Relaxed structures: R-3m KErTe2(10-14) on Pm-3m BaSnO3(100)

2 cells of KErTe2(10-14) on 5 of BaSnO3(100), with [20-2-1] along [012]; the film is strained by +4.1% and −3.8% in the plane and +0.4% along its normal. The learned potential PET-MAD placed the film on the substrate, for up to three pairs of terminations. DFT then relaxed up to 6 Å on each side of the interface, with the rest of the substrate held and the rest of the film rigid, and the same atoms of each slab alone.

The interface (25 Ba, 12 Er, 12 K, 75 O, 25 Sn and 24 Te atoms), relaxed in r2SCAN+rVV10:
173
Lattice="4.1233 8.2465 0 -8.2465 4.1233 0 0 0 51.2" pbc="T T F"
O -2.065 2.06 6.602
O -6.188 6.183 6.602
O -2.065 6.183 6.602
O 2.059 6.183 6.602
O -2.065 10.307 6.602
Ba -8.245 4.122 6.726
Ba -4.122 4.122 6.726
Ba 0.001 4.122 6.726
Ba -4.122 8.245 6.726
Ba 0.001 8.245 6.726
Sn -2.063 2.059 8.641
Sn -6.186 6.183 8.641
Sn -2.063 6.183 8.641
Sn 2.061 6.183 8.641
Sn -2.063 10.306 8.641
O 0 2.06 8.662
O -6.184 4.122 8.662
O -2.061 4.122 8.662
O -4.123 6.183 8.662
O 0 6.183 8.662
O -6.184 8.245 8.662
O -2.061 8.245 8.662
O 2.062 8.245 8.662
O -4.123 10.307 8.662
O 0 10.307 8.662
O -2.063 2.062 10.711
Ba -4.126 4.12 10.74
Ba -0.003 4.12 10.74
O -6.186 6.185 10.711
O -2.063 6.185 10.711
O 2.061 6.185 10.711
Ba -4.126 8.244 10.74
Ba -0.002 8.244 10.74
Ba 4.121 8.244 10.74
O -2.063 10.309 10.711
O -4.123 2.062 12.775
Sn -2.062 2.062 12.775
O 0 2.062 12.775
O -6.185 4.123 12.775
O -2.062 4.123 12.775
O 2.062 4.123 12.775
Sn -6.185 6.185 12.775
O -4.123 6.185 12.775
Sn -2.062 6.185 12.775
O 0 6.185 12.775
Sn 2.062 6.185 12.775
O -2.062 8.247 12.775
O 2.062 8.246 12.775
O -4.123 10.308 12.775
Sn -2.062 10.308 12.775
Ba 0 0 14.836
O -2.062 2.062 14.836
Ba -4.123 4.123 14.836
Ba 0 4.123 14.836
O -6.185 6.185 14.836
O -2.062 6.185 14.836
O 2.062 6.185 14.836
Ba -4.123 8.246 14.836
Ba 0 8.246 14.836
O -2.062 10.308 14.836
O -4.123 2.062 16.898
Sn -2.062 2.062 16.898
O 0 2.062 16.898
O -6.185 4.123 16.898
O -2.062 4.123 16.898
O 2.062 4.123 16.898
Sn -6.185 6.185 16.898
O -4.123 6.185 16.898
Sn -2.062 6.185 16.898
O 0 6.185 16.898
Sn 2.062 6.185 16.898
O -2.062 8.247 16.898
O 2.062 8.246 16.898
O -4.123 10.308 16.898
Sn -2.062 10.308 16.898
Ba 0 0 18.959
O -2.062 2.062 18.959
Ba -4.123 4.123 18.959
Ba 0 4.123 18.959
O -6.185 6.185 18.959
O -2.062 6.185 18.959
O 2.062 6.185 18.959
Ba -4.123 8.246 18.959
Ba 0 8.246 18.959
O -2.062 10.308 18.959
O -6.17 8.255 20.946
Sn -2.055 2.048 21.043
O -4.12 2.076 21.013
O 0.003 2.054 21.039
O -2.04 4.121 21.048
Sn -6.182 6.192 20.987
O -4.113 6.161 20.987
Sn -2.063 6.187 21.027
O -0.01 6.183 21.021
Sn 2.05 6.172 21.033
O 2.054 8.225 21.043
O -2.072 8.258 21.009
Sn -2.057 10.327 21.037
O -6.196 4.134 21.057
O -4.126 10.325 21.055
O -6.104 6.367 22.993
Ba -4.068 8.278 22.968
O -2.081 2.007 23.109
Ba -4.069 4.075 23.056
Ba -0.06 4.131 23.064
O 2.004 6.077 23.141
O -2.087 6.243 23.12
Ba -0.006 8.249 23.056
Ba 4.062 8.229 23.123
O -2.017 10.288 23.124
O -6.086 4.237 24.926
O 0.042 2.11 24.973
O -2.081 4.107 24.95
Sn -6.208 6.213 24.958
O 1.871 8.185 25.144
O -4.106 10.065 25.068
Sn -2.133 6.086 25.229
Sn 2.061 6.174 25.242
O -4.179 6.494 25.229
O 0.029 10.003 25.177
Sn -1.995 10.475 25.233
Sn -2.011 2.064 25.294
O -0.06 6.321 25.344
O -2.042 8.2 25.385
O -6.123 8.177 25.512
Er -4.037 8.38 26.557
Er -0.02 8.228 26.651
K -0.127 4.151 27.227
Te -2.068 10.253 28.026
Te -2.005 1.706 28.057
Te 2.251 6.122 28.155
Te -2.541 6.254 28.162
K -6.095 5.281 28.325
K -4.094 2.981 30.895
Te 0.728 7.902 31.103
Te -3.283 9.888 31.126
K -0.226 0.861 31.261
Er 1.978 5.16 31.287
Er -2.129 7.052 31.289
Te -0.932 4.223 31.411
Te -5.194 6.321 31.397
Te 2.024 5.123 34.281
Te -2.099 7.184 34.281
Er -0.968 4.321 34.471
Er -5.092 6.382 34.471
K 1.093 8.445 34.471
K -3.03 10.506 34.471
Te 0.162 1.459 34.662
Te -3.961 3.521 34.662
Te -0.918 4.393 37.536
Te -5.041 6.455 37.536
Er 0.213 1.53 37.727
Er -3.91 3.591 37.727
K 2.275 5.653 37.727
K -1.849 7.715 37.727
Te 1.344 8.976 37.918
Te -2.78 11.038 37.918
Te 0.243 1.613 40.843
Te -3.88 3.674 40.843
K -0.692 4.891 41.041
K -4.815 6.952 41.041
Er 1.392 9.063 41.025
Er -2.732 11.125 41.025
Te 2.507 6.141 41.055
Te -1.617 8.203 41.055
Er 2.479 6.086 44.017
Er -1.645 8.148 44.017
Te 1.364 9.011 44.117
Te -2.759 11.073 44.117
K 0.468 2.056 44.387
K -3.656 4.118 44.387
Te -0.435 5.411 44.539
Te -4.558 7.473 44.539

The strained slab of R-3m KErTe2(10-14) alone (12 Er, 12 K and 24 Te atoms), relaxed in r2SCAN+rVV10:
48
Lattice="4.1233 8.2465 0 -8.2465 4.1233 0 0 0 30.24" pbc="T T F"
Te -0.371 0.36 6.716
Te -4.494 2.421 6.716
K -1.256 3.742 6.816
K -5.38 5.804 6.816
Te 1.976 5.053 7.161
Te -2.147 7.115 7.161
Er 0.848 7.952 7.261
Er -3.276 10.013 7.261
K -0.086 0.931 10.188
K -4.209 2.992 10.188
Er 1.95 5.001 10.23
Er -2.173 7.062 10.23
Te 0.824 7.903 10.183
Te -3.299 9.965 10.183
Te -1.016 4.225 10.407
Te -5.139 6.287 10.407
Te 2.004 5.093 13.304
Te -2.119 7.154 13.304
Er -0.988 4.291 13.495
Er -5.111 6.352 13.495
K 1.073 8.415 13.495
K -3.05 10.476 13.495
Te 0.143 1.429 13.686
Te -3.981 3.491 13.686
Te -0.937 4.363 16.56
Te -5.061 6.425 16.56
Er 0.194 1.499 16.751
Er -3.93 3.561 16.751
K 2.255 5.623 16.751
K -1.868 7.685 16.751
Te 1.324 8.946 16.942
Te -2.799 11.008 16.942
Te 0.224 1.583 19.867
Te -3.9 3.644 19.867
Er 1.372 9.033 20.049
Er -2.751 11.095 20.049
K -0.711 4.861 20.064
Te 2.487 6.111 20.078
K -4.835 6.922 20.064
Te -1.636 8.173 20.078
Er 2.459 6.056 23.04
Er -1.664 8.118 23.04
Te 1.345 8.981 23.141
Te -2.779 11.043 23.141
K 0.448 2.026 23.411
K -3.675 4.088 23.411
Te -0.454 5.381 23.563
Te -4.578 7.443 23.563

The interface (25 Ba, 12 Er, 12 K, 75 O, 25 Sn and 24 Te atoms), relaxed in r2SCAN+rVV10:
173
Lattice="4.1233 8.2465 0 -8.2465 4.1233 0 0 0 51.84" pbc="T T F"
Sn -2.063 2.06 6.714
O -0.001 2.059 6.695
O -6.182 4.122 6.695
O -2.059 4.122 6.695
Sn -6.187 6.184 6.714
O -4.124 6.182 6.695
Sn -2.063 6.184 6.714
O -0.001 6.182 6.695
Sn 2.06 6.184 6.714
O -6.182 8.245 6.695
O -2.059 8.245 6.695
O 2.064 8.245 6.695
O -4.124 10.306 6.695
Sn -2.063 10.307 6.714
O -0.001 10.306 6.695
O -2.062 2.061 8.74
Ba -4.125 4.12 8.687
Ba -0.002 4.12 8.687
O -6.185 6.184 8.74
O -2.062 6.184 8.74
O 2.062 6.184 8.74
Ba -4.125 8.243 8.687
Ba -0.002 8.243 8.687
Ba 4.122 8.243 8.687
O -2.062 10.307 8.74
O -4.123 2.061 10.796
Sn -2.061 2.06 10.802
O 0.001 2.061 10.796
O -6.183 4.122 10.797
O -2.059 4.122 10.797
Sn -6.184 6.183 10.802
O -4.123 6.184 10.796
Sn -2.061 6.183 10.802
O 0.001 6.184 10.796
Sn 2.062 6.183 10.802
O -6.183 8.245 10.797
O -2.059 8.245 10.797
O 2.064 8.245 10.797
O -4.122 10.308 10.796
Sn -2.061 10.306 10.802
Ba 0 0 12.857
O -2.062 2.062 12.857
Ba -4.123 4.123 12.857
Ba 0 4.123 12.857
O -6.185 6.185 12.857
O -2.062 6.185 12.857
O 2.062 6.185 12.857
Ba -4.123 8.246 12.857
Ba 0 8.246 12.857
O -2.062 10.308 12.857
O -4.123 2.062 14.918
Sn -2.062 2.062 14.918
O 0 2.062 14.918
O -6.185 4.123 14.918
O -2.062 4.123 14.918
O 2.062 4.123 14.918
Sn -6.185 6.185 14.918
O -4.123 6.185 14.918
Sn -2.062 6.185 14.918
O 0 6.185 14.918
Sn 2.062 6.185 14.918
O -2.062 8.247 14.918
O 2.062 8.246 14.918
O -4.123 10.308 14.918
Sn -2.062 10.308 14.918
Ba 0 0 16.98
O -2.062 2.062 16.98
Ba -4.123 4.123 16.98
Ba 0 4.123 16.98
O -6.185 6.185 16.98
O -2.062 6.185 16.98
O 2.062 6.185 16.98
Ba -4.123 8.246 16.98
Ba 0 8.246 16.98
O -2.062 10.308 16.98
O -4.123 2.062 19.041
Sn -2.062 2.062 19.041
O 0 2.062 19.041
O -6.185 4.123 19.041
O -2.062 4.123 19.041
O 2.062 4.123 19.041
Sn -6.185 6.185 19.041
O -4.123 6.185 19.041
Sn -2.062 6.185 19.041
O 0 6.185 19.041
Sn 2.062 6.185 19.041
O -2.062 8.247 19.041
O 2.062 8.246 19.041
O -4.123 10.308 19.041
Sn -2.062 10.308 19.041
O -2.056 2.064 21.113
Ba -4.126 4.118 21.09
Ba 0.011 4.099 21.084
O -6.12 6.243 21.105
O -2.029 6.164 21.098
O 2.019 6.187 21.136
Ba 4.106 8.243 21.108
Ba -4.143 8.263 21.092
Ba 0.023 8.264 21.083
O -2.122 10.257 21.096
O -4.094 2.071 23.011
O -0.027 2.068 23.033
O -6.181 4.129 22.997
Sn -2.047 6.214 23.117
Sn -2.045 10.325 23.137
Sn -2.062 2.062 23.198
O 2.038 4.13 23.182
Sn 2.04 6.144 23.235
Sn -6.206 6.17 23.166
O -2.054 8.221 23.156
O -2.074 4.214 23.315
O -4.077 6.186 23.293
O 2.066 8.167 23.288
O -4.162 10.298 23.26
O -0.019 6.172 23.39
O -6.319 6.053 25.145
O -1.914 10.439 25.098
O -2.053 2.092 25.184
Ba -0.017 3.952 25.226
Ba -4.226 4.156 25.225
Ba -4.091 8.245 25.218
Ba -0.004 8.4 25.192
Ba -4.071 12.303 25.226
O 2.048 5.828 25.756
O -2.037 6.827 26.057
Er 2.096 5.629 27.91
Er -2.033 7.139 28.107
Te -3.179 10.238 28.152
Te -5.058 6.599 28.424
Te 0.913 8.29 28.416
Te -0.814 4.406 28.57
K 0.042 1.162 28.763
K -4.144 3.219 28.79
Te 2.151 5.407 31.337
Te -1.978 7.436 31.392
Er -4.924 6.745 31.628
Er -0.77 4.655 31.689
K -2.908 10.74 31.684
K 1.218 8.693 31.794
Te 0.344 1.758 31.94
Te -3.788 3.839 31.937
Te -0.737 4.755 34.744
Te -4.861 6.817 34.744
Er 0.394 1.892 34.935
Er -3.73 3.953 34.935
K 2.455 6.016 34.935
K -1.668 8.077 34.935
Te 1.524 9.339 35.126
Te -2.599 11.4 35.126
Te 0.444 1.964 38
Te -3.679 4.026 38
K -0.487 5.286 38.191
K -4.61 7.348 38.191
Er 1.575 9.409 38.191
Er -2.548 11.47 38.191
Te 2.705 6.547 38.382
Te -1.418 8.609 38.382
Te 1.605 9.492 41.306
Te -2.518 11.554 41.306
K 0.67 2.462 41.504
K -3.453 4.523 41.504
Te -0.255 5.774 41.518
Er 2.754 6.634 41.489
Te -4.378 7.835 41.518
Er -1.37 8.696 41.489
Er -0.283 5.719 44.48
Er -4.406 7.78 44.48
Te 2.726 6.583 44.581
Te -1.397 8.644 44.581
K -2.294 1.689 44.851
K -6.417 3.75 44.851
Te 0.927 2.982 45.003
Te -3.196 5.044 45.003
